Relaxed structures: I4/mmm In(101) on P-6m2 WC(10-10)

7 cells of In(101) on 8 of WC(10-10), with [1-3-1] along [0001]; the film is strained by +0.0% and −1.3% in the plane and +1.3% along its normal. The learned potential PET-MAD placed the film on the substrate, for up to three pairs of terminations. DFT then relaxed up to 6 Å on each side of the interface, with the rest of the substrate held and the rest of the film rigid, and the same atoms of each slab alone.

The interface (C40In35W40), relaxed in r2SCAN+rVV10:
115
Lattice="-5.6658 0 0 -2.8329 -11.6196 0 0 0 38.4" pbc="T T F"
W -5.668 -8.715 7.237
W -2.835 -8.715 7.237
W -5.668 -5.81 7.237
W -2.835 -5.81 7.237
W -5.668 -2.905 7.237
W -2.835 -2.905 7.237
W -2.835 0 7.237
W -0.002 0 7.237
C -7.086 -10.168 7.963
C -4.253 -10.168 7.963
C -7.086 -7.263 7.963
C -4.253 -7.263 7.963
C -4.253 -4.358 7.963
C -1.42 -4.358 7.963
C -4.253 -1.453 7.963
C -1.42 -1.453 7.963
W -5.667 -10.167 9.668
W -2.834 -10.167 9.668
W -5.667 -7.262 9.668
W -2.834 -7.262 9.668
W -5.667 -4.357 9.668
W -2.834 -4.357 9.668
W -5.667 -1.452 9.668
W -2.834 -1.452 9.668
C -7.087 -8.715 10.524
C -4.254 -8.715 10.524
C -4.254 -5.81 10.524
C -1.421 -5.81 10.524
C -4.254 -2.905 10.524
C -1.421 -2.905 10.524
C -4.254 0 10.524
C -1.421 0 10.524
W -5.666 -8.715 12.198
W -2.833 -8.715 12.198
W -5.666 -5.81 12.198
W -2.833 -5.81 12.198
W -5.666 -2.905 12.198
W -2.833 -2.905 12.198
W -2.833 0 12.198
W 0 0 12.198
C -7.082 -10.167 13.036
C -4.249 -10.167 13.036
C -7.082 -7.262 13.036
C -4.249 -7.262 13.036
C -4.249 -4.357 13.036
C -1.416 -4.357 13.036
C -4.249 -1.453 13.036
C -1.416 -1.453 13.036
W -5.667 -10.167 14.715
W -2.834 -10.167 14.715
W -5.667 -7.262 14.715
W -2.833 -7.262 14.715
W -5.667 -4.357 14.715
W -2.833 -4.358 14.715
W -5.667 -1.453 14.716
W -2.833 -1.453 14.716
C -4.25 -5.81 15.549
C -7.083 -11.618 15.552
C -7.083 -8.713 15.551
C -4.251 -8.715 15.551
C -1.417 -5.81 15.55
C -4.25 -2.904 15.551
C -1.417 -2.907 15.552
C -1.417 -0.001 15.552
W -5.666 -8.714 17.23
W -2.836 -8.714 17.231
W -5.665 -5.811 17.23
W -2.837 -5.809 17.23
W -5.666 -2.906 17.232
W -2.835 -2.905 17.232
W -2.835 0 17.231
W -0.002 0 17.232
C -4.251 -10.18 17.94
C -7.085 -10.15 17.934
C -4.252 -7.266 17.943
C -4.252 -4.35 17.941
C -1.419 -4.37 17.948
C -1.418 -1.47 17.937
C -4.252 -1.437 17.938
C -7.085 -7.254 17.95
In -1.433 -5.775 20.014
In -7.1 -9.117 20.07
In -1.432 -2.42 20.09
In -4.284 -10.713 20.163
In -4.284 -7.412 20.191
In -4.262 -4.107 20.184
In -4.255 -0.819 20.151
In -7.133 -9.086 23.147
In -1.459 -5.785 23.104
In -4.286 -10.766 23.2
In -4.29 -7.437 23.225
In -4.298 -4.122 23.22
In -1.456 -2.478 23.157
In -4.305 -0.792 23.197
In -6.189 -10.63 25.934
In -3.357 -8.97 25.934
In -6.189 -7.31 25.934
In -3.357 -5.651 25.934
In -6.189 -3.99 25.934
In -3.357 -2.331 25.934
In -0.524 -0.671 25.934
In -8.089 -10.619 28.604
In -5.257 -8.959 28.604
In -2.424 -7.299 28.604
In -5.257 -5.639 28.604
In -2.424 -3.979 28.604
In -5.257 -2.319 28.604
In -2.424 -0.659 28.604
In -4.325 -10.599 31.328
In -7.158 -8.939 31.328
In -4.325 -7.279 31.328
In -1.492 -5.619 31.328
In -4.325 -3.959 31.328
In -1.492 -2.299 31.328
In -4.325 -0.639 31.328

The strained slab of I4/mmm In(101) alone (In35), relaxed in r2SCAN+rVV10:
35
Lattice="-5.6658 0 0 -2.8329 -11.6196 0 0 0 24" pbc="T T F"
In -8.124 -10.723 6.493
In -5.291 -9.063 6.493
In -2.459 -7.403 6.493
In -5.292 -5.743 6.493
In -2.459 -4.083 6.493
In -5.292 -2.423 6.493
In -2.459 -0.763 6.493
In -4.401 -10.68 9.259
In -7.234 -9.02 9.259
In -4.401 -7.361 9.259
In -1.568 -5.7 9.259
In -4.401 -4.04 9.259
In -1.568 -2.381 9.259
In -4.401 -0.721 9.259
In -6.294 -10.675 11.98
In -3.461 -9.015 11.98
In -6.294 -7.355 11.98
In -3.461 -5.695 11.98
In -6.294 -4.035 11.98
In -3.461 -2.375 11.98
In -0.628 -0.715 11.98
In -8.194 -10.663 14.65
In -5.361 -9.003 14.65
In -2.528 -7.343 14.65
In -5.361 -5.683 14.65
In -2.528 -4.024 14.65
In -5.361 -2.364 14.65
In -2.528 -0.704 14.65
In -4.429 -10.643 17.375
In -7.262 -8.983 17.375
In -4.429 -7.324 17.375
In -1.597 -5.664 17.375
In -4.429 -4.004 17.375
In -1.597 -2.344 17.375
In -4.429 -0.684 17.375
